Relaxed structures: P42/mnm Ti2N(110) on Pm-3n Mo3Si(111)

4 cells of Ti2N(110) on 2 of Mo3Si(111), with [1-10] along [10-1]; the film is strained by −1.0% and −1.1% in the plane and +0.7% along its normal. The learned potential PET-MAD placed the film on the substrate, for up to three pairs of terminations. DFT then relaxed up to 6 Å on each side of the interface, with the rest of the substrate held and the rest of the film rigid, and the same atoms of each slab alone.

The interface (54 Mo, 32 N, 18 Si and 64 Ti atoms), relaxed in r2SCAN+rVV10:
168
Lattice="6.9077 0 0 0 11.9644 0 0 0 38.4" pbc="T T F"
Mo 4.062 0.453 6.66
Mo 1.827 2.23 6.661
Mo 4.481 3.285 6.662
Mo 0.608 6.436 6.66
Mo 5.281 8.213 6.661
Mo 1.027 9.267 6.662
Si 0.001 3.985 7.198
Si 3.455 9.967 7.198
Mo 1.728 0.102 7.861
Mo 5.956 1.443 7.863
Mo 2.683 4.436 7.863
Mo 5.182 6.084 7.861
Mo 2.502 7.425 7.863
Mo 6.136 10.418 7.863
Si 3.456 1.995 8.703
Si 0.003 7.977 8.703
Mo 0.835 2.492 9.275
Mo 5.197 4.013 9.278
Mo 0.878 5.458 9.274
Mo 4.289 8.475 9.275
Mo 1.743 9.995 9.278
Mo 4.332 11.44 9.274
Si 0.002 0.002 9.965
Si 3.456 5.984 9.965
Mo 2.586 0.483 10.689
Mo 5.198 1.996 10.689
Mo 2.58 3.501 10.688
Mo 6.039 6.466 10.689
Mo 1.744 7.978 10.689
Mo 6.034 9.483 10.688
Si 0.002 3.99 11.399
Si 3.456 9.973 11.399
Mo 5.181 0 12.092
Mo 0.864 1.496 12.092
Mo 4.317 4.487 12.092
Mo 1.727 5.982 12.092
Mo 4.317 7.478 12.092
Mo 0.864 10.469 12.092
Si 3.454 1.994 12.797
Si 0 7.976 12.797
Mo 6.043 2.496 13.508
Mo 1.723 3.987 13.508
Mo 6.051 5.482 13.508
Mo 2.593 8.473 13.501
Mo 5.181 9.982 13.495
Mo 2.598 11.467 13.508
Si 0.028 11.962 14.232
Si 3.461 5.958 14.251
Mo 4.338 0.49 14.896
Mo 1.763 1.998 14.919
Mo 4.306 3.474 14.921
Mo 0.886 6.487 14.894
Mo 5.17 7.994 14.888
Mo 0.865 9.464 14.92
Si 0.026 3.981 15.644
Si 3.455 9.953 15.645
Mo 6.119 1.483 16.319
Mo 5.25 5.972 16.27
Mo 5.967 10.508 16.311
Mo 1.802 11.912 16.307
Mo 2.515 4.462 16.381
Mo 2.614 7.466 16.362
Si 6.813 8.018 16.938
Si 3.454 1.884 17.075
Mo 5.051 3.784 17.544
Mo 1.624 9.77 17.683
Mo 0.953 2.623 17.817
Mo 0.902 5.702 17.794
Mo 4.318 8.581 17.812
Mo 4.191 11.481 17.808
Si 3.762 5.904 18.248
Si 0.36 0.011 18.292
Ti 5.473 1.517 19.148
Ti 6.017 7.059 19.221
Ti 5.981 9.979 19.165
Ti 6.3 4.247 19.432
Ti 2.582 1.17 19.651
Ti 2.453 4.159 19.677
Ti 2.369 7.27 19.747
Ti 2.711 10.167 19.862
Ti 0.421 11.699 21.126
N 5.944 1.213 21.203
N 2.514 2.674 21.155
N 2.508 5.689 21.183
Ti 4.546 5.689 21.238
N 2.517 8.688 21.244
N 5.967 10.184 21.217
N 2.48 11.705 21.186
Ti 4.551 11.678 21.243
Ti 0.466 2.675 21.259
Ti 4.532 2.708 21.329
Ti 0.492 5.72 21.291
N 5.96 7.178 21.277
Ti 0.462 8.672 21.298
Ti 4.57 8.67 21.266
N 5.945 4.197 21.388
Ti 2.478 1.2 22.642
Ti 2.504 4.198 22.642
Ti 2.519 7.179 22.658
Ti 2.491 10.2 22.668
Ti 5.977 1.195 23.304
Ti 5.952 7.193 23.324
Ti 5.974 10.185 23.296
Ti 5.966 4.2 23.357
N 2.509 1.207 24.738
Ti 1.106 2.698 24.738
Ti 3.91 2.707 24.738
N 5.961 2.703 24.736
N 2.509 4.198 24.738
Ti 1.106 5.689 24.738
Ti 3.91 5.698 24.738
N 5.961 5.694 24.736
N 2.509 7.189 24.738
Ti 1.106 8.68 24.738
Ti 3.91 8.69 24.738
N 5.961 8.685 24.736
N 2.509 10.18 24.738
Ti 1.106 11.671 24.738
Ti 3.91 11.681 24.738
N 5.961 11.677 24.736
Ti 5.964 1.206 26.17
Ti 5.964 4.197 26.17
Ti 5.964 7.188 26.17
Ti 5.964 10.179 26.17
Ti 2.51 1.206 26.819
Ti 2.51 4.197 26.819
Ti 2.51 7.188 26.819
Ti 2.51 10.179 26.819
N 5.962 1.206 28.238
Ti 0.46 2.701 28.22
N 2.508 2.701 28.219
Ti 4.557 2.701 28.22
N 5.962 4.197 28.238
Ti 0.46 5.692 28.22
N 2.508 5.692 28.219
Ti 4.557 5.692 28.22
N 5.962 7.188 28.238
Ti 0.46 8.683 28.22
N 2.508 8.684 28.219
Ti 4.557 8.683 28.22
N 5.962 10.179 28.238
Ti 0.46 11.674 28.22
N 2.508 11.675 28.219
Ti 4.557 11.675 28.22
Ti 2.509 1.205 29.655
Ti 2.509 4.196 29.655
Ti 2.509 7.187 29.655
Ti 2.509 10.178 29.655
Ti 5.969 1.205 30.319
Ti 5.969 4.196 30.319
Ti 5.969 7.187 30.319
Ti 5.969 10.178 30.319
Ti 1.101 2.7 31.606
Ti 3.921 2.699 31.601
N 5.965 2.698 31.614
Ti 1.101 5.691 31.606
Ti 3.921 5.69 31.601
N 5.965 5.689 31.614
Ti 1.101 8.682 31.606
Ti 3.921 8.681 31.601
N 5.965 8.681 31.614
Ti 1.101 11.673 31.606
Ti 3.921 11.672 31.601
N 5.965 11.672 31.614
N 2.51 1.203 31.827
N 2.51 4.194 31.827
N 2.51 7.186 31.827
N 2.51 10.177 31.827

The strained slab of P42/mnm Ti2N(110) alone (32 N and 64 Ti atoms), relaxed in r2SCAN+rVV10:
96
Lattice="6.9077 0 0 0 11.9644 0 0 0 25.6" pbc="T T F"
Ti 5.894 1.277 6.567
Ti 5.92 4.263 6.567
Ti 5.899 7.262 6.567
Ti 5.895 10.249 6.567
Ti 2.461 1.276 7.069
Ti 2.463 4.268 7.07
Ti 2.461 7.259 7.07
Ti 2.463 10.25 7.069
N 2.461 2.772 8.392
N 2.461 5.763 8.393
N 2.462 8.754 8.393
N 2.462 11.745 8.393
N 5.914 1.276 8.527
Ti 0.42 2.77 8.471
Ti 4.502 2.774 8.476
N 5.916 4.268 8.526
Ti 0.42 5.764 8.47
Ti 4.502 5.762 8.474
N 5.914 7.258 8.526
Ti 0.419 8.755 8.469
Ti 4.502 8.754 8.478
N 5.914 10.25 8.527
Ti 0.42 11.745 8.468
Ti 4.502 11.746 8.479
Ti 2.46 1.276 9.882
Ti 2.461 4.268 9.882
Ti 2.46 7.258 9.882
Ti 2.46 10.25 9.882
Ti 5.916 1.277 10.548
Ti 5.916 4.268 10.547
Ti 5.916 7.259 10.547
Ti 5.916 10.25 10.548
N 2.462 1.276 11.969
Ti 1.06 2.767 11.969
Ti 3.863 2.776 11.969
N 5.915 2.772 11.967
N 2.462 4.267 11.969
Ti 1.06 5.758 11.969
Ti 3.863 5.768 11.969
N 5.915 5.763 11.967
N 2.462 7.258 11.969
Ti 1.06 8.749 11.969
Ti 3.863 8.759 11.969
N 5.915 8.755 11.967
N 2.462 10.249 11.969
Ti 1.06 11.741 11.969
Ti 3.863 11.75 11.969
N 5.915 11.746 11.967
Ti 5.917 1.275 13.401
Ti 5.917 4.266 13.401
Ti 5.917 7.257 13.401
Ti 5.917 10.248 13.401
Ti 2.464 1.275 14.05
Ti 2.464 4.266 14.05
Ti 2.464 7.257 14.05
Ti 2.464 10.248 14.05
N 5.916 1.275 15.469
Ti 0.414 2.77 15.451
N 2.462 2.771 15.45
Ti 4.51 2.77 15.451
N 5.916 4.266 15.469
Ti 0.414 5.761 15.451
N 2.462 5.762 15.45
Ti 4.51 5.761 15.451
N 5.916 7.257 15.469
Ti 0.414 8.752 15.451
N 2.462 8.753 15.45
Ti 4.51 8.752 15.451
N 5.916 10.248 15.469
Ti 0.414 11.743 15.451
N 2.462 11.744 15.45
Ti 4.51 11.744 15.451
Ti 2.462 1.274 16.886
Ti 2.462 4.265 16.886
Ti 2.462 7.256 16.886
Ti 2.462 10.247 16.886
Ti 5.922 1.274 17.55
Ti 5.922 4.265 17.55
Ti 5.922 7.256 17.55
Ti 5.922 10.247 17.55
Ti 1.054 2.769 18.837
Ti 3.875 2.768 18.832
N 5.918 2.767 18.845
Ti 1.054 5.76 18.837
Ti 3.875 5.759 18.832
N 5.918 5.758 18.845
N 5.918 8.75 18.845
Ti 1.054 8.751 18.837
Ti 3.875 8.75 18.832
Ti 1.054 11.742 18.837
Ti 3.875 11.742 18.832
N 5.918 11.741 18.845
N 2.463 1.272 19.058
N 2.463 4.264 19.058
N 2.463 7.255 19.058
N 2.463 10.246 19.058

The interface (54 Mo, 32 N, 18 Si and 64 Ti atoms), relaxed in r2SCAN+rVV10:
168
Lattice="6.9077 0 0 0 11.9644 0 0 0 40.32" pbc="T T F"
Si 3.453 5.977 7.361
Si 6.907 11.959 7.361
Mo 4.218 0.443 7.99
Mo 1.747 2.107 7.994
Mo 4.412 3.428 7.99
Mo 0.764 6.425 7.99
Mo 5.201 8.089 7.994
Mo 0.958 9.411 7.99
Si 0 3.987 8.646
Si 3.454 9.969 8.646
Mo 1.75 0.071 9.26
Mo 5.972 1.476 9.259
Mo 2.645 4.432 9.263
Mo 5.204 6.053 9.26
Mo 2.518 7.458 9.259
Mo 6.099 10.415 9.263
Si 3.458 1.994 10.027
Si 0.004 7.976 10.027
Mo 0.853 2.493 10.703
Mo 5.189 3.996 10.706
Mo 0.869 5.473 10.704
Mo 4.307 8.475 10.703
Mo 1.735 9.979 10.706
Mo 4.322 11.455 10.704
Si 0.002 0.001 11.386
Si 3.456 5.984 11.386
Mo 2.591 0.489 12.097
Mo 5.19 1.998 12.096
Mo 2.582 3.492 12.098
Mo 6.045 6.471 12.097
Mo 1.736 7.98 12.096
Mo 6.036 9.475 12.098
Si 0 3.988 12.804
Si 3.454 9.97 12.804
Mo 5.181 0 13.509
Mo 0.864 1.496 13.509
Mo 4.317 4.487 13.509
Mo 1.727 5.982 13.509
Mo 4.317 7.478 13.509
Mo 0.864 10.469 13.509
Si 3.445 2.008 14.193
Si 6.898 7.976 14.211
Mo 6.046 2.512 14.909
Mo 1.718 3.987 14.915
Mo 2.594 8.476 14.887
Mo 5.176 9.954 14.914
Mo 2.59 11.482 14.931
Mo 6.043 5.485 14.963
Si 0.01 0.013 15.608
Si 3.475 5.976 15.645
Mo 4.355 0.537 16.264
Mo 1.698 1.939 16.276
Mo 4.294 3.513 16.314
Mo 0.926 6.518 16.299
Mo 5.159 7.914 16.312
Mo 0.872 9.519 16.291
Si 3.428 10.044 17.042
Si 6.856 4.092 17.16
Mo 6.178 1.576 17.669
Mo 2.542 4.579 17.714
Mo 2.795 7.534 17.742
Mo 5.972 10.602 17.663
Mo 1.639 11.833 17.895
Mo 5.147 5.889 18.014
Si 6.85 8.038 18.138
Si 3.241 1.866 18.192
Mo 4.271 11.752 19.135
Mo 1.148 2.875 19.163
Mo 4.852 3.228 19.215
Mo 1.174 6.038 19.183
Mo 4.561 8.8 19.156
Mo 1.68 9.46 19.204
Ti 6.478 1.266 20.378
Ti 6.47 4.543 20.436
Ti 6.397 10.396 20.403
Ti 6.394 7.404 20.498
Ti 2.939 1.402 20.857
Ti 2.95 4.387 20.873
Ti 3.021 7.456 20.897
Ti 3.069 10.369 21.068
N 6.414 1.426 22.425
Ti 0.936 2.902 22.396
N 2.978 2.915 22.363
Ti 5.026 2.922 22.37
Ti 0.964 5.912 22.422
N 3.018 5.907 22.359
Ti 0.939 8.913 22.443
N 2.933 11.917 22.429
Ti 5.006 11.887 22.433
N 6.446 4.405 22.478
Ti 5.033 5.903 22.512
N 6.453 7.406 22.511
N 2.99 8.875 22.453
Ti 5.035 8.886 22.491
N 6.417 10.383 22.455
Ti 0.907 11.878 22.493
Ti 2.98 1.444 23.843
Ti 2.977 4.4 23.839
Ti 2.972 7.391 23.86
Ti 2.978 10.393 23.884
Ti 6.425 1.418 24.499
Ti 6.441 4.406 24.514
Ti 6.451 7.404 24.53
Ti 6.433 10.396 24.513
N 2.982 1.419 25.937
Ti 1.58 2.91 25.937
Ti 4.383 2.919 25.937
N 6.435 2.915 25.935
N 2.982 4.41 25.937
Ti 1.58 5.901 25.937
Ti 4.383 5.91 25.937
N 6.435 5.907 25.935
N 2.982 7.401 25.937
Ti 1.58 8.893 25.937
Ti 4.383 8.902 25.937
N 6.435 8.898 25.935
N 2.982 10.392 25.937
Ti 1.58 11.884 25.937
Ti 4.383 11.893 25.937
N 6.435 11.889 25.935
Ti 6.437 1.418 27.369
Ti 6.437 4.409 27.369
Ti 6.437 7.4 27.369
Ti 6.437 10.391 27.369
Ti 2.984 1.417 28.018
Ti 2.984 4.409 28.018
Ti 2.984 7.4 28.018
Ti 2.984 10.391 28.018
N 6.436 1.418 29.437
Ti 0.934 2.913 29.419
N 2.982 2.913 29.418
Ti 5.03 2.913 29.419
N 6.436 4.409 29.437
Ti 0.934 5.904 29.419
N 2.982 5.905 29.418
Ti 5.03 5.904 29.419
N 6.436 7.4 29.437
Ti 0.934 8.895 29.419
N 2.982 8.896 29.418
Ti 5.03 8.896 29.419
N 6.436 10.392 29.437
Ti 0.934 11.886 29.419
N 2.982 11.887 29.418
Ti 5.03 11.887 29.419
Ti 2.982 1.417 30.854
Ti 2.982 4.408 30.854
Ti 2.982 7.399 30.854
Ti 2.982 10.39 30.854
Ti 6.442 1.417 31.518
Ti 6.442 4.408 31.518
Ti 6.442 7.399 31.518
Ti 6.442 10.39 31.518
Ti 1.574 2.912 32.805
Ti 4.395 2.911 32.8
N 6.438 2.91 32.813
Ti 1.574 5.903 32.805
Ti 4.395 5.902 32.8
N 6.438 5.901 32.813
Ti 1.574 8.894 32.805
Ti 4.395 8.893 32.8
N 6.438 8.893 32.813
Ti 1.574 11.885 32.805
Ti 4.395 11.884 32.8
N 6.438 11.884 32.813
N 2.983 1.415 33.026
N 2.983 4.407 33.026
N 2.983 7.398 33.026
N 2.983 10.389 33.026

The interface (54 Mo, 32 N, 18 Si and 64 Ti atoms), relaxed in r2SCAN+rVV10:
168
Lattice="6.9077 0 0 0 11.9644 0 0 0 40.32" pbc="T T F"
Mo 4.062 0.453 7.364
Mo 1.827 2.23 7.365
Mo 4.481 3.285 7.365
Mo 0.608 6.436 7.364
Mo 5.281 8.213 7.365
Mo 1.027 9.267 7.365
Si 0.001 3.985 7.902
Si 3.455 9.967 7.902
Mo 1.728 0.102 8.565
Mo 5.956 1.443 8.566
Mo 2.683 4.436 8.567
Mo 5.182 6.084 8.565
Mo 2.502 7.425 8.566
Mo 6.136 10.418 8.567
Si 3.456 1.995 9.407
Si 0.003 7.977 9.407
Mo 0.835 2.492 9.979
Mo 5.197 4.013 9.982
Mo 0.878 5.458 9.977
Mo 4.289 8.475 9.979
Mo 1.743 9.995 9.982
Mo 4.332 11.44 9.977
Si 0.002 0.002 10.669
Si 3.456 5.984 10.669
Mo 2.586 0.483 11.393
Mo 5.198 1.996 11.393
Mo 2.58 3.501 11.392
Mo 6.039 6.466 11.393
Mo 1.744 7.978 11.393
Mo 6.034 9.483 11.392
Si 0.002 3.99 12.103
Si 3.456 9.973 12.103
Mo 5.181 0 12.796
Mo 0.864 1.496 12.796
Mo 4.317 4.487 12.796
Mo 1.727 5.982 12.796
Mo 4.317 7.478 12.796
Mo 0.864 10.469 12.796
Si 3.454 1.994 13.501
Si 0 7.976 13.501
Mo 6.052 2.486 14.214
Mo 1.719 3.987 14.198
Mo 6.043 5.481 14.21
Mo 2.59 8.484 14.203
Mo 5.201 9.972 14.223
Mo 2.601 11.471 14.23
Si 0.007 0.021 14.939
Si 3.453 6.033 14.893
Mo 4.378 0.509 15.608
Mo 1.75 1.982 15.613
Mo 4.301 3.515 15.589
Mo 0.829 6.512 15.586
Mo 5.197 7.977 15.637
Mo 0.869 9.467 15.646
Si 3.442 9.995 16.319
Si 6.858 3.969 16.371
Mo 2.511 4.585 16.87
Mo 5.123 5.945 17.007
Mo 2.571 7.53 17.025
Mo 1.683 11.864 17.021
Mo 6.174 1.59 17.132
Mo 6.074 10.51 17.055
Si 3.539 1.846 17.615
Si 0.033 7.976 17.778
Mo 0.787 5.49 18.346
Mo 4.23 11.454 18.346
Mo 4.353 8.524 18.357
Mo 1.323 2.565 18.488
Mo 4.459 4.004 18.457
Mo 1.762 9.834 18.715
Si 3.249 6.208 19.155
Si 2.158 0.323 19.483
Ti 6.417 0.297 19.704
Ti 5.891 6.326 19.796
Ti 6.234 3.326 19.89
Ti 6.169 9.383 19.85
Ti 3.978 1.875 20.804
Ti 1.287 7.797 21.044
Ti 3.981 10.775 20.955
Ti 1.309 4.816 21.084
N 2.696 6.316 21.143
N 2.586 9.315 21.114
N 6.032 1.789 21.178
N 2.662 3.318 21.245
Ti 4.071 4.779 21.249
N 6.139 7.832 21.227
Ti 4.039 7.863 21.2
N 6.067 10.853 21.234
N 2.649 0.346 21.329
N 6.132 4.844 21.302
Ti 1.239 1.864 21.365
Ti 1.229 10.791 21.404
Ti 5.99 0.359 22.638
Ti 6.158 6.342 22.637
Ti 6.067 3.303 22.661
Ti 6.068 9.321 22.651
Ti 2.765 0.355 23.325
Ti 2.715 3.334 23.316
Ti 2.671 6.342 23.271
Ti 2.703 9.315 23.279
N 6.144 0.344 24.718
Ti 0.63 1.836 24.682
N 2.697 1.849 24.733
N 6.14 3.341 24.729
Ti 0.634 4.833 24.724
N 2.679 4.841 24.706
Ti 4.732 4.845 24.729
N 6.142 6.331 24.721
Ti 0.631 7.829 24.726
N 2.679 7.829 24.701
Ti 4.731 7.819 24.721
N 6.14 9.321 24.723
Ti 0.633 10.822 24.684
N 2.695 10.807 24.715
Ti 4.742 1.838 24.79
Ti 4.736 10.817 24.773
Ti 2.684 0.348 26.149
Ti 2.684 3.34 26.149
Ti 2.684 6.331 26.149
Ti 2.684 9.322 26.149
Ti 6.139 0.348 26.798
Ti 6.139 3.339 26.798
Ti 6.139 6.33 26.798
Ti 6.139 9.321 26.798
N 2.683 0.349 28.219
Ti 1.283 1.844 28.212
Ti 4.084 1.844 28.212
N 6.136 1.843 28.203
N 2.683 3.34 28.219
Ti 1.283 4.835 28.212
Ti 4.084 4.835 28.212
N 6.136 4.834 28.203
N 2.683 6.331 28.219
Ti 1.283 7.826 28.212
Ti 4.084 7.826 28.212
N 6.136 7.825 28.203
N 2.683 9.322 28.219
Ti 1.283 10.817 28.212
Ti 4.084 10.817 28.212
N 6.136 10.817 28.203
Ti 6.138 0.346 29.625
Ti 6.138 3.337 29.625
Ti 6.138 6.329 29.625
Ti 6.138 9.32 29.625
Ti 2.686 0.346 30.294
Ti 2.686 3.337 30.294
Ti 2.686 6.328 30.294
Ti 2.686 9.319 30.294
Ti 0.609 1.84 31.662
N 2.684 1.841 31.738
Ti 4.761 1.841 31.663
Ti 0.609 4.831 31.662
N 2.684 4.832 31.738
Ti 4.761 4.832 31.663
Ti 0.609 7.822 31.662
N 2.684 7.823 31.738
Ti 4.761 7.823 31.663
Ti 0.609 10.813 31.662
N 2.684 10.815 31.738
Ti 4.761 10.814 31.663
N 6.137 0.345 31.759
N 6.137 3.336 31.759
N 6.137 6.327 31.759
N 6.137 9.318 31.759
Ti 2.675 0.345 33.048
Ti 2.675 3.336 33.048
Ti 2.675 6.327 33.048
Ti 2.675 9.318 33.048

The strained slab of P42/mnm Ti2N(110) alone (32 N and 64 Ti atoms), relaxed in r2SCAN+rVV10:
96
Lattice="6.9077 0 0 0 11.9644 0 0 0 26.88" pbc="T T F"
Ti 6.188 0.393 6.901
Ti 6.188 3.384 6.901
Ti 6.187 6.375 6.901
Ti 6.188 9.367 6.901
N 2.735 0.393 8.132
N 2.735 3.384 8.132
N 2.735 6.376 8.132
N 2.735 9.367 8.132
Ti 1.366 1.889 8.192
Ti 4.103 1.889 8.193
N 6.188 1.889 8.207
Ti 1.366 4.88 8.192
Ti 4.103 4.88 8.193
N 6.188 4.88 8.207
Ti 1.366 7.871 8.192
Ti 4.103 7.871 8.193
N 6.188 7.871 8.207
Ti 1.366 10.862 8.191
Ti 4.103 10.862 8.193
N 6.188 10.862 8.207
Ti 6.189 0.394 9.617
Ti 6.189 3.384 9.618
Ti 6.189 6.376 9.617
Ti 6.189 9.367 9.617
Ti 2.733 0.394 10.277
Ti 2.733 3.385 10.277
Ti 2.733 6.376 10.277
Ti 2.733 9.367 10.277
N 6.188 0.394 11.688
Ti 0.684 1.889 11.698
N 2.734 1.889 11.688
Ti 4.784 1.889 11.697
N 6.188 3.385 11.688
Ti 0.684 4.88 11.698
N 2.734 4.88 11.688
Ti 4.784 4.88 11.697
N 6.188 6.376 11.688
Ti 0.684 7.871 11.698
N 2.734 7.871 11.688
Ti 4.784 7.871 11.697
N 6.188 9.367 11.688
Ti 0.684 10.862 11.698
N 2.734 10.863 11.688
Ti 4.784 10.862 11.697
Ti 2.734 0.394 13.117
Ti 2.734 3.385 13.117
Ti 2.734 6.376 13.117
Ti 2.734 9.367 13.117
Ti 6.188 0.393 13.766
Ti 6.188 3.385 13.766
Ti 6.188 6.376 13.766
Ti 6.188 9.367 13.766
N 2.733 0.394 15.186
Ti 1.332 1.889 15.18
Ti 4.133 1.889 15.18
N 6.185 1.889 15.171
N 2.733 3.385 15.186
Ti 1.332 4.88 15.18
Ti 4.133 4.88 15.18
N 6.185 4.88 15.171
N 2.733 6.376 15.186
Ti 1.332 7.872 15.18
Ti 4.133 7.871 15.18
N 6.185 7.871 15.171
N 2.733 9.367 15.186
Ti 1.332 10.863 15.18
Ti 4.133 10.862 15.18
N 6.185 10.862 15.171
Ti 6.188 0.392 16.593
Ti 6.188 3.383 16.593
Ti 6.188 6.374 16.593
Ti 6.188 9.365 16.593
Ti 2.735 0.391 17.262
Ti 2.735 3.382 17.262
Ti 2.735 6.373 17.262
Ti 2.735 9.365 17.262
Ti 0.658 1.885 18.63
Ti 4.81 1.886 18.631
Ti 0.658 4.876 18.63
Ti 4.81 4.877 18.631
Ti 0.658 7.867 18.63
Ti 4.81 7.868 18.631
Ti 0.658 10.858 18.63
Ti 4.81 10.859 18.631
N 6.186 0.39 18.727
N 2.733 1.887 18.705
N 6.186 3.381 18.727
N 2.733 4.878 18.705
N 6.186 6.372 18.727
N 2.733 7.869 18.705
N 6.186 9.364 18.727
N 2.733 10.86 18.705
Ti 2.724 0.39 20.016
Ti 2.724 3.381 20.016
Ti 2.724 6.373 20.016
Ti 2.724 9.364 20.016
